Relaxed point defects in ScTaO4 (P2/c)

Each is one defect in a periodic cell, named by the atoms that it adds and removes. Nearby atoms may have rearranged, and its site needn't be the most stable one. Unless it was free, the lattice is the bulk crystal's, which may come from another functional.

Sb in place of one O atom (O63SbSc16Ta16, charge -1), loosely relaxed in r2SCAN:
96
Lattice="9.613 -5.6896 -0.0004 -9.613 -5.6896 0.0004 0.252 -5.6896 -10.2183" pbc="T T T"
O -3.213 -9.219 -9.944
O 1.664 -9.189 -9.868
O 6.527 -9.269 -9.804
O 1.429 -6.539 -9.827
O -3.476 -12.037 -9.74
O 6.354 -12.034 -9.698
O 1.468 -11.908 -9.73
Sb 1.012 -15.194 -9.53
Ta 2.659 -13.216 -8.994
Sc 8.052 -10.583 -9.008
Sc -4.676 -10.376 -8.964
Sc 0.268 -10.387 -8.972
Ta -2.215 -7.801 -8.961
Ta -2.227 -13.14 -8.881
Sc 4.937 -10.4 -8.903
Ta 2.659 -7.549 -8.946
O -0.915 -12.017 -8.153
O -0.954 -6.563 -8.157
O -5.755 -11.981 -8.148
O 3.967 -11.994 -8.091
O -1.16 -9.243 -7.986
O 3.679 -9.14 -7.972
O -5.816 -9.037 -7.885
O -1.216 -14.675 -7.817
O 6.331 -10.683 -7.32
O -3.268 -7.993 -7.327
O 1.558 -7.944 -7.337
O 6.274 -7.877 -7.31
O -3.473 -10.729 -7.209
O 1.301 -10.699 -7.177
O 1.738 -13.435 -7.121
O 1.397 -5.02 -7.052
Sc 0.245 -6.614 -6.455
Sc 0.199 -12.383 -6.382
Ta -2.242 -9.584 -6.352
Ta 2.57 -9.554 -6.388
Ta -7.04 -9.467 -6.386
Sc -4.666 -6.761 -6.388
Sc 4.939 -6.622 -6.384
Ta 7.351 -9.473 -6.233
O -5.785 -10.694 -5.573
O -0.973 -10.73 -5.568
O 3.862 -10.723 -5.624
O -0.991 -5.009 -5.554
O -1.185 -7.899 -5.497
O 3.601 -7.91 -5.498
O -1.235 -13.572 -5.4
O -5.912 -7.951 -5.281
O -3.29 -9.102 -4.774
O 1.516 -9.14 -4.795
O -8.113 -9.113 -4.722
O 6.222 -9.054 -4.721
O -3.482 -6.26 -4.714
O 1.277 -12.019 -4.627
O 1.269 -6.35 -4.637
O 6.072 -6.271 -4.623
Sc -4.755 -10.281 -3.873
Ta 2.577 -7.495 -3.875
Ta -2.234 -7.437 -3.926
Sc 0.154 -10.36 -3.841
Sc 4.886 -10.384 -3.837
Ta -7.124 -7.52 -3.789
Ta 7.295 -7.443 -3.801
Sc 0.17 -4.722 -3.81
O -1.013 -12.018 -3.071
O 3.622 -9.062 -2.976
O -1.002 -6.357 -3.009
O -5.862 -6.311 -3.041
O 3.783 -6.305 -3.035
O -1.247 -9.088 -2.948
O -1.259 -3.461 -2.932
O -6.077 -9.11 -2.83
O 1.451 -7.954 -2.343
O -3.423 -7.869 -2.334
O 1.247 -10.773 -2.153
O 6.286 -7.889 -2.178
O 1.419 -2.268 -2.182
O -3.568 -5.051 -2.13
O 1.239 -5.082 -2.059
O 5.905 -4.963 -2.117
Ta -2.446 -9.407 -1.46
Ta 2.445 -9.526 -1.345
Sc -4.804 -6.657 -1.294
Sc 4.885 -6.659 -1.293
Ta -2.285 -3.913 -1.348
Ta 2.457 -3.886 -1.252
Sc 0.046 -0.983 -1.258
Sc 0.138 -6.829 -1.197
O -1.356 -10.801 -0.76
O -5.85 -5.032 -0.563
O -1.092 -5.092 -0.502
O 3.727 -5.076 -0.47
O -1.484 -7.89 -0.354
O 3.494 -7.932 -0.359
O -1.286 -2.351 -0.337
O 3.559 -2.307 -0.3

Sb in place of one O atom (O63SbSc16Ta16, charge +1), loosely relaxed in r2SCAN:
96
Lattice="9.613 -5.6896 -0.0004 -9.613 -5.6896 0.0004 0.252 -5.6896 -10.2183" pbc="T T T"
O -3.228 -9.228 -9.947
O 1.628 -9.145 -9.878
O -3.415 -12.062 -9.771
O 1.375 -12.132 -9.753
O 6.539 -9.24 -9.841
O 1.48 -6.334 -9.794
O 6.337 -12.034 -9.691
Sb 0.993 -15.31 -9.467
Ta 2.725 -13.201 -8.969
Sc 7.986 -10.61 -9.001
Sc 0.258 -10.406 -8.967
Ta -2.234 -7.811 -8.958
Ta -2.174 -13.158 -8.88
Sc -4.589 -10.414 -8.903
Sc 4.927 -10.334 -8.916
Ta 2.647 -7.509 -8.93
O -0.978 -6.576 -8.154
O -5.717 -12.021 -8.134
O -0.901 -12.015 -8.134
O 3.966 -11.99 -8.105
O -1.166 -9.262 -7.992
O -5.887 -9.1 -7.997
O 3.663 -9.113 -7.961
O -1.195 -14.689 -7.83
O 6.316 -10.667 -7.328
O -3.306 -8.026 -7.336
O 1.546 -7.919 -7.342
O 6.303 -7.875 -7.33
O -3.456 -10.76 -7.176
O 1.32 -10.693 -7.199
O 1.415 -5.003 -7.173
O 1.761 -13.432 -7.13
Sc 0.228 -6.591 -6.468
Sc 0.22 -12.383 -6.372
Ta -7.044 -9.472 -6.391
Ta 2.556 -9.529 -6.369
Sc -4.632 -6.721 -6.383
Ta -2.227 -9.592 -6.342
Sc 4.949 -6.666 -6.349
Ta 7.354 -9.449 -6.242
O -5.779 -10.684 -5.602
O -0.962 -10.733 -5.558
O 3.857 -10.706 -5.63
O -0.985 -4.992 -5.583
O -1.195 -7.89 -5.516
O 3.562 -7.892 -5.459
O -1.228 -13.569 -5.394
O -5.894 -7.938 -5.311
O -8.103 -9.098 -4.754
O -3.285 -9.099 -4.757
O 1.49 -9.121 -4.772
O 6.211 -9.03 -4.738
O -3.486 -6.25 -4.701
O 1.303 -12.008 -4.631
O 1.251 -6.31 -4.644
O 6.071 -6.263 -4.607
Sc 4.915 -10.383 -3.862
Sc -4.758 -10.294 -3.877
Ta -2.24 -7.452 -3.941
Sc 0.15 -10.38 -3.833
Ta -7.093 -7.503 -3.804
Ta 2.508 -7.471 -3.848
Ta 7.298 -7.436 -3.793
Sc 0.15 -4.659 -3.842
O -1.028 -6.311 -3.056
O -1.003 -12.025 -3.046
O 3.598 -9.067 -2.978
O -5.864 -6.279 -3.014
O 3.752 -6.305 -3.028
O -1.226 -9.069 -2.949
O -1.282 -3.451 -2.932
O -6.062 -9.091 -2.828
O -3.37 -7.849 -2.286
O 1.271 -10.806 -2.154
O 1.443 -7.957 -2.244
O 6.269 -7.888 -2.175
O 1.423 -2.255 -2.203
O -3.619 -5.033 -2.104
O 1.213 -5.047 -2.064
O 5.907 -4.963 -2.113
Ta -2.412 -9.445 -1.468
Ta 2.549 -9.622 -1.429
Sc -4.781 -6.69 -1.289
Sc 0.056 -6.721 -1.322
Sc 4.868 -6.655 -1.289
Ta -2.31 -3.899 -1.349
Ta 2.449 -3.853 -1.263
Sc 0.049 -1.016 -1.244
O -1.358 -10.841 -0.752
O -1.115 -5.101 -0.505
O 3.485 -7.979 -0.362
O -5.931 -5.06 -0.445
O 3.678 -5.077 -0.449
O -1.251 -8.032 -0.269
O -1.297 -2.358 -0.331
O 3.535 -2.294 -0.29

Sb in place of one O atom (O63SbSc16Ta16, charge +3), loosely relaxed in r2SCAN:
96
Lattice="9.613 -5.6896 -0.0004 -9.613 -5.6896 0.0004 0.252 -5.6896 -10.2183" pbc="T T T"
O -3.242 -9.226 -9.96
O 1.626 -9.122 -9.904
O 1.397 -12.115 -9.764
O -3.431 -12.047 -9.766
O 6.527 -9.223 -9.848
O 1.464 -6.306 -9.772
O 6.325 -12.038 -9.673
Sb 0.966 -15.778 -9.151
Sc 7.886 -10.636 -8.96
Sc 0.266 -10.394 -8.958
Sc 4.922 -10.243 -8.963
Ta -2.233 -7.836 -8.953
Ta -2.157 -13.135 -8.905
Ta 2.743 -13.126 -8.91
Sc -4.584 -10.423 -8.913
Ta 2.671 -7.553 -8.918
O -5.731 -12.028 -8.137
O -0.9 -11.996 -8.127
O 3.941 -11.936 -8.145
O -0.989 -6.597 -8.137
O -1.174 -9.272 -7.986
O -5.905 -9.073 -8
O -1.196 -14.677 -7.853
O 3.654 -9.089 -7.944
O 1.55 -13.64 -7.423
O 6.291 -10.648 -7.335
O -3.319 -8.037 -7.334
O 1.53 -7.947 -7.344
O 6.305 -7.885 -7.344
O 1.502 -5.022 -7.281
O -3.474 -10.768 -7.171
O 1.357 -10.746 -7.195
Sc 0.196 -12.39 -6.379
Sc -4.569 -6.668 -6.416
Sc 4.972 -6.697 -6.355
Sc 0.186 -6.648 -6.449
Ta -2.237 -9.613 -6.334
Ta -6.949 -9.475 -6.348
Ta 2.537 -9.536 -6.338
Ta 7.36 -9.417 -6.252
O -5.776 -10.705 -5.571
O 3.87 -10.695 -5.644
O -0.967 -4.984 -5.632
O -0.952 -10.74 -5.549
O -5.974 -7.879 -5.456
O -1.2 -7.906 -5.51
O -1.219 -13.566 -5.39
O 3.561 -7.895 -5.434
O -8.115 -9.075 -4.822
O -3.298 -9.104 -4.758
O 1.494 -9.114 -4.738
O 6.221 -9.026 -4.739
O -3.482 -6.257 -4.72
O 1.276 -6.28 -4.674
O 1.301 -11.993 -4.63
O 6.083 -6.272 -4.611
Sc 4.941 -10.4 -3.877
Ta -2.245 -7.459 -3.925
Ta 2.5 -7.445 -3.851
Sc 0.132 -4.646 -3.868
Sc 0.154 -10.384 -3.801
Sc -4.699 -10.336 -3.825
Ta -7.091 -7.496 -3.823
Ta 7.302 -7.44 -3.781
O -1.022 -6.301 -3.078
O -0.999 -12.016 -3.027
O -1.211 -9.058 -2.951
O -5.859 -6.293 -3.045
O 3.775 -6.332 -3.012
O -6.072 -9.1 -2.886
O 3.609 -9.113 -2.95
O -1.274 -3.44 -2.928
O -3.375 -7.869 -2.296
O 1.472 -7.927 -2.199
O 6.266 -7.895 -2.175
O 1.442 -2.214 -2.219
O -3.603 -5.051 -2.12
O 1.208 -5.024 -2.095
O 5.961 -4.979 -2.072
O 1.2 -10.661 -1.97
Ta 2.605 -9.519 -1.412
Ta -2.364 -9.418 -1.446
Ta -2.314 -3.907 -1.352
Sc -4.772 -6.683 -1.296
Sc 0.044 -6.689 -1.312
Sc 4.897 -6.642 -1.262
Ta 2.449 -3.848 -1.297
Sc 0.017 -1.044 -1.26
O -1.269 -10.777 -0.682
O -1.106 -5.083 -0.493
O 3.675 -5.064 -0.471
O -5.913 -5.037 -0.476
O -1.31 -7.964 -0.304
O 3.436 -7.967 -0.323
O -1.305 -2.351 -0.33
O 3.547 -2.303 -0.28

Sb in place of one O atom (O63SbSc16Ta16, atomic moments summing to 0.6 μB), loosely relaxed in r2SCAN:
96
Lattice="9.613 -5.6896 -0.0004 -9.613 -5.6896 0.0004 0.252 -5.6896 -10.2183" pbc="T T T"
O -3.225 -9.222 -9.943
O 1.657 -9.198 -9.868
O -3.453 -12.05 -9.754
O 6.538 -9.261 -9.816
O 1.442 -6.499 -9.828
O 1.408 -12.019 -9.742
O 6.348 -12.033 -9.693
Sb 1.01 -15.239 -9.506
Ta 2.701 -13.175 -8.973
Sc 8.042 -10.593 -8.999
Sc 0.257 -10.397 -8.966
Ta -2.227 -7.806 -8.957
Ta -2.206 -13.147 -8.88
Sc -4.632 -10.4 -8.927
Sc 4.944 -10.364 -8.908
Ta 2.652 -7.546 -8.938
O -0.962 -6.575 -8.153
O -5.742 -12.006 -8.142
O -0.912 -12.015 -8.141
O 3.982 -11.993 -8.09
O -1.168 -9.253 -7.988
O 3.673 -9.138 -7.96
O -5.856 -9.07 -7.946
O -1.205 -14.675 -7.82
O 6.331 -10.678 -7.325
O -3.288 -8.012 -7.328
O 1.55 -7.941 -7.336
O 6.283 -7.878 -7.318
O -3.467 -10.748 -7.19
O 1.309 -10.7 -7.187
O 1.752 -13.427 -7.129
O 1.402 -5.025 -7.07
Sc 0.234 -6.612 -6.455
Sc 0.208 -12.386 -6.376
Ta -7.041 -9.474 -6.391
Ta 2.559 -9.545 -6.375
Sc -4.646 -6.747 -6.372
Sc 4.935 -6.647 -6.367
Ta -2.237 -9.592 -6.346
Ta 7.351 -9.461 -6.238
O -5.782 -10.69 -5.585
O -0.968 -10.733 -5.563
O 3.858 -10.719 -5.624
O -0.993 -5.003 -5.566
O -1.194 -7.898 -5.502
O 3.579 -7.906 -5.471
O -1.234 -13.571 -5.395
O -5.902 -7.948 -5.293
O -3.288 -9.103 -4.764
O 1.5 -9.133 -4.78
O -8.11 -9.103 -4.738
O 6.215 -9.047 -4.728
O -3.485 -6.256 -4.703
O 1.288 -12.016 -4.628
O 1.251 -6.335 -4.629
O 6.066 -6.271 -4.616
Sc -4.758 -10.292 -3.874
Ta 2.537 -7.482 -3.856
Ta -2.241 -7.447 -3.931
Sc 0.15 -10.373 -3.836
Sc 4.893 -10.385 -3.848
Ta -7.111 -7.516 -3.797
Ta 7.292 -7.441 -3.797
Sc 0.156 -4.683 -3.83
O -1.014 -12.02 -3.063
O 3.602 -9.068 -2.971
O -5.86 -6.303 -3.029
O -1.023 -6.328 -3.032
O 3.767 -6.308 -3.027
O -1.236 -9.077 -2.945
O -1.275 -3.455 -2.929
O -6.07 -9.107 -2.83
O -3.402 -7.864 -2.313
O 1.444 -7.947 -2.287
O 1.262 -10.797 -2.155
O 6.273 -7.889 -2.175
O 1.422 -2.27 -2.193
O 1.219 -5.065 -2.064
O -3.6 -5.043 -2.115
O 5.905 -4.963 -2.113
Ta -2.43 -9.426 -1.459
Ta 2.502 -9.584 -1.388
Sc 0.076 -6.761 -1.278
Sc -4.796 -6.681 -1.291
Sc 4.875 -6.658 -1.286
Ta -2.305 -3.906 -1.348
Ta 2.455 -3.878 -1.258
Sc 0.041 -1.009 -1.258
O -1.353 -10.819 -0.755
O -5.89 -5.055 -0.502
O -1.109 -5.092 -0.503
O 3.703 -5.085 -0.454
O 3.484 -7.955 -0.351
O -1.403 -7.931 -0.328
O -1.296 -2.356 -0.332
O 3.552 -2.315 -0.295

Sb in place of one O atom (O63SbSc16Ta16, charge +2, atomic moments summing to 0.7 μB), loosely relaxed in r2SCAN:
96
Lattice="9.613 -5.6896 -0.0004 -9.613 -5.6896 0.0004 0.252 -5.6896 -10.2183" pbc="T T T"
O -3.234 -9.227 -9.951
O 1.618 -9.122 -9.89
O -3.429 -12.051 -9.766
O 6.52 -9.236 -9.843
O 1.486 -6.277 -9.773
O 1.366 -12.157 -9.742
O 6.333 -12.036 -9.683
Sb 1.026 -15.594 -9.287
Sc 7.93 -10.615 -8.986
Sc 0.263 -10.406 -8.964
Ta -2.228 -7.822 -8.957
Ta 2.719 -13.196 -8.923
Ta -2.17 -13.145 -8.895
Sc -4.584 -10.417 -8.902
Sc 4.92 -10.301 -8.936
Ta 2.663 -7.527 -8.922
O -0.977 -6.578 -8.155
O -5.72 -12.029 -8.129
O -0.909 -12.003 -8.127
O 3.948 -11.991 -8.139
O -1.166 -9.266 -7.991
O -5.881 -9.09 -7.964
O 3.653 -9.102 -7.96
O -1.191 -14.679 -7.844
O 6.306 -10.66 -7.335
O -3.306 -8.03 -7.337
O 1.539 -7.925 -7.344
O 6.301 -7.884 -7.336
O 1.466 -5 -7.266
O 1.652 -13.532 -7.247
O -3.463 -10.766 -7.168
O 1.333 -10.715 -7.196
Sc 0.208 -6.609 -6.463
Sc 0.197 -12.38 -6.37
Ta 2.543 -9.529 -6.355
Sc -4.608 -6.707 -6.401
Ta -2.229 -9.6 -6.339
Ta -6.998 -9.483 -6.347
Ta 7.356 -9.434 -6.251
Sc 4.964 -6.686 -6.344
O -5.778 -10.706 -5.574
O 3.862 -10.705 -5.647
O -0.971 -4.985 -5.609
O -0.959 -10.733 -5.548
O -1.196 -7.891 -5.518
O -1.227 -13.567 -5.39
O -5.938 -7.913 -5.375
O 3.562 -7.897 -5.446
O -8.114 -9.096 -4.773
O -3.294 -9.102 -4.762
O 1.49 -9.12 -4.756
O 6.216 -9.031 -4.739
O -3.488 -6.256 -4.716
O 1.266 -6.294 -4.666
O 1.301 -12.004 -4.63
O 6.077 -6.27 -4.601
Sc 4.923 -10.392 -3.874
Ta -2.245 -7.457 -3.938
Sc 0.152 -10.382 -3.811
Sc -4.727 -10.318 -3.842
Ta -7.096 -7.5 -3.806
Ta 2.502 -7.461 -3.847
Ta 7.299 -7.444 -3.781
Sc 0.136 -4.662 -3.844
O -1.028 -6.31 -3.065
O -1 -12.026 -3.033
O -1.224 -9.063 -2.953
O 3.597 -9.09 -2.968
O -5.866 -6.284 -3.028
O 3.761 -6.321 -3.015
O -6.071 -9.097 -2.852
O -1.28 -3.449 -2.927
O -3.384 -7.863 -2.302
O 1.454 -7.949 -2.224
O 6.263 -7.896 -2.172
O 1.427 -2.237 -2.207
O 1.238 -10.748 -2.07
O -3.612 -5.044 -2.116
O 1.207 -5.043 -2.07
O 5.928 -4.975 -2.085
Ta -2.394 -9.426 -1.457
Ta 2.579 -9.581 -1.414
Sc -4.776 -6.687 -1.292
Sc 0.044 -6.723 -1.311
Sc 4.875 -6.656 -1.269
Ta -2.315 -3.908 -1.348
Ta 2.443 -3.852 -1.276
Sc 0.03 -1.03 -1.253
O -1.31 -10.802 -0.723
O -5.915 -5.057 -0.455
O -1.111 -5.095 -0.499
O 3.667 -5.073 -0.456
O -1.315 -7.986 -0.297
O 3.455 -7.99 -0.337
O -1.3 -2.353 -0.333
O 3.534 -2.293 -0.286
